Relaxed structures from a DFT study of an adlayer of Cp on Si-terminated NiSi2(111)

They can include metastable forms and reference structures, such as a clean host or a free molecule. Learned potentials proposed many of the starting structures, and made any amorphous part.

A slab (C50H50Ni48Si96), relaxed in rev-vdW-DF2 with the first 72 atoms held:
244
Lattice="13.3188 0 0 -6.6594 11.5344 0 0 0 30" pbc="T T F"
Si 2.22 0 6
Si 8.879 0 6
Si -1.11 1.922 6
Si 5.549 1.922 6
Si 2.22 3.845 6
Si 8.879 3.845 6
Si -1.11 5.767 6
Si 5.55 5.767 6
Si -4.44 7.69 6
Si 2.22 7.69 6
Si -1.11 9.612 6
Si 5.55 9.612 6
Ni 4.44 0 6.785
Ni 11.099 0 6.785
Ni 1.11 1.922 6.785
Ni 7.769 1.922 6.785
Ni -2.22 3.845 6.785
Ni 4.44 3.845 6.785
Ni 1.11 5.767 6.785
Ni 7.769 5.767 6.785
Ni -2.22 7.69 6.785
Ni 4.44 7.69 6.785
Ni -5.549 9.612 6.785
Ni 1.11 9.612 6.785
Si 0 0 7.57
Si 6.659 0 7.57
Si 3.33 1.922 7.57
Si 9.989 1.922 7.57
Si 0 3.845 7.57
Si 6.659 3.845 7.57
Si -3.33 5.767 7.57
Si 3.33 5.767 7.57
Si 0 7.69 7.57
Si 6.659 7.69 7.57
Si -3.33 9.612 7.57
Si 3.33 9.612 7.57
Si 4.44 0 9.139
Si 11.099 0 9.139
Si 1.11 1.922 9.139
Si 7.769 1.922 9.139
Si -2.22 3.845 9.139
Si 4.44 3.845 9.139
Si 1.11 5.767 9.139
Si 7.769 5.767 9.139
Si -2.22 7.69 9.139
Si 4.44 7.69 9.139
Si -5.549 9.612 9.139
Si 1.11 9.612 9.139
Ni 0 0 9.924
Ni 6.659 0 9.924
Ni 3.33 1.922 9.924
Ni 9.989 1.922 9.924
Ni 0 3.845 9.924
Ni 6.659 3.845 9.924
Ni -3.33 5.767 9.924
Ni 3.33 5.767 9.924
Ni 0 7.69 9.924
Ni 6.659 7.69 9.924
Ni -3.33 9.612 9.924
Ni 3.33 9.612 9.924
Si 2.22 0 10.709
Si 8.879 0 10.709
Si -1.11 1.922 10.709
Si 5.549 1.922 10.709
Si 2.22 3.845 10.709
Si 8.879 3.845 10.709
Si -1.11 5.767 10.709
Si 5.55 5.767 10.709
Si -4.44 7.69 10.709
Si 2.22 7.69 10.709
Si -1.11 9.612 10.709
Si 5.55 9.612 10.709
Si 0.011 0.007 12.309
Si 6.662 0.011 12.285
Si 3.324 1.935 12.294
Si 10.005 1.925 12.3
Si 0.008 3.844 12.299
Si 6.661 3.868 12.288
Si -3.323 5.779 12.284
Si 3.35 5.775 12.305
Si 0.029 7.682 12.297
Si 6.657 7.704 12.301
Si -3.327 9.623 12.289
Si 3.337 9.601 12.308
Ni 5.537 1.943 13.027
Ni 2.227 3.856 13.014
Ni 8.887 3.871 13.009
Ni -1.102 5.758 13.043
Ni -4.441 7.697 13.024
Ni -1.093 9.617 12.989
Ni 5.55 9.621 13.039
Ni 2.22 11.52 13.045
Ni 2.241 0.007 13.056
Ni -1.101 1.92 13.064
Ni 5.573 5.78 13.055
Ni 2.238 7.672 13.081
Si 7.776 1.939 13.701
Si -2.211 7.7 13.709
Si 1.126 1.935 13.838
Si 4.434 3.869 13.817
Si -5.551 9.615 13.811
Si -2.19 11.529 13.822
Si 4.44 11.521 13.839
Si 11.087 3.838 13.852
Si 1.112 5.742 13.866
Si 7.781 5.787 13.877
Si 4.458 7.691 13.887
Si 1.101 9.585 13.851
Si 8.847 3.888 15.437
Si -1.116 9.591 15.42
Si -1.102 1.927 15.519
Si 5.505 1.943 15.457
Si 2.224 3.854 15.488
Si -1.135 5.751 15.454
Si 5.593 5.796 15.539
Si 2.239 7.623 15.55
Si 8.837 7.706 15.49
Si 5.555 9.616 15.535
Si -4.391 11.532 15.512
Si 2.18 11.508 15.453
Ni 7.719 1.964 15.905
Ni -2.265 7.712 15.914
Ni 1.161 1.94 16.099
Ni 11.052 3.827 16.129
Ni 4.426 3.895 16.068
Ni 1.073 5.713 16.143
Ni 1.06 9.541 16.119
Ni -5.547 9.636 16.059
Ni -2.139 11.514 16.083
Ni 4.396 11.518 16.106
Ni 7.814 5.812 16.168
Ni 4.491 7.69 16.16
Si 0.017 0.063 16.872
Si 3.389 1.883 16.934
Si 9.829 1.957 16.893
Si 6.637 3.841 16.91
Si -3.338 9.584 16.909
Si 6.785 0.034 16.969
Si -3.222 5.82 16.982
Si 3.324 5.756 17.017
Si -0.148 7.611 16.966
Si 3.242 9.51 16.997
Si -0.076 3.772 17.079
Si 6.687 7.75 17.157
H 9.665 0.28 18.04
H -0.451 5.785 18.323
H 4.981 2.567 18.368
C 9.108 1.134 18.545
H 9.091 4.132 18.52
H -0.798 9.753 18.454
C -0.906 6.77 18.605
C 7.608 0.754 18.68
H 7.039 1.703 18.699
H -0.603 2.176 18.669
C -2.439 6.519 18.684
H 2.965 7.297 18.682
H -2.925 7.516 18.662
H 8.142 8.593 18.727
H 6.953 10.318 18.698
H -3.131 10.93 18.717
C 4.09 2.037 18.757
C 6.869 4.075 18.848
H 6.636 5.159 18.783
C -3.015 9.832 18.845
C -6.529 11.415 18.785
C 3.228 6.241 18.912
C 2.882 9.511 18.917
C -0.559 3.25 18.972
H 2.839 10.614 19.006
H 10.53 3.486 19.108
H 8.417 6.061 19.06
C 7.318 7.99 19.145
C 8.291 3.912 19.221
H 0.66 9.232 19.216
C -1.588 9.621 19.19
H 5.212 0.191 19.338
H 2.943 3.876 19.273
H 4.605 11.318 19.251
H 2.253 0.482 19.37
H 5.406 6.603 19.449
H 1.166 5.521 19.478
C 12.24 0.054 19.612
C 3.346 2.939 19.63
C -1.85 3.549 19.63
H 4.977 9.168 19.594
C 1.217 0.385 19.656
C 4.559 0.981 19.661
C 7.87 6.744 19.689
C 1.64 9.169 19.656
C 2.167 5.743 19.811
C 4.435 6.246 19.769
C 9.582 1.153 19.919
C 3.941 9.175 19.872
H 1.437 3.133 19.959
C -0.527 6.943 20.011
C 7.513 0.248 20.065
C 0.4 3.365 20.076
C 6.161 3.642 20.076
C -2.615 6.095 20.089
C -3.699 9.563 20.142
H 10.554 1.519 20.216
H 5.101 3.74 20.217
H 0.459 7.247 20.331
H -4.745 9.722 20.34
C 6.758 8.644 20.367
C 8.384 3.509 20.517
H 9.794 5.68 20.496
C -1.465 9.37 20.525
H 6.404 9.661 20.46
H -0.043 11.382 20.519
C 8.659 0.564 20.774
C -1.526 6.499 20.85
C 12.596 0.451 20.865
C 0.706 0.653 20.888
C 4.137 1.243 20.931
C 3.356 2.455 20.906
C 1.979 8.832 20.942
C 7.054 3.339 21.048
C -1.643 3.701 20.978
C 4.091 5.864 21.029
C 7.626 6.641 21.026
H 9.291 3.348 21.084
C 2.676 5.579 21.064
C 3.405 8.843 21.079
C -2.781 9.325 21.111
H -0.54 9.28 21.084
C -0.239 3.649 21.247
C 6.936 7.834 21.445
H 11.926 0.598 21.713
H 1.277 0.994 21.75
H 10.922 3.877 21.743
H 7.917 5.818 21.676
H 8.809 0.393 21.84
H 4.366 0.653 21.818
H 2.888 2.919 21.774
H 1.291 8.591 21.755
H 2.118 5.248 21.941
H 4.772 5.803 21.878
H -1.456 6.435 21.936
H 3.962 8.556 21.969
H 6.809 3.053 22.072
H 0.222 3.751 22.23
H -3.004 9.174 22.167
H 6.656 8.08 22.47
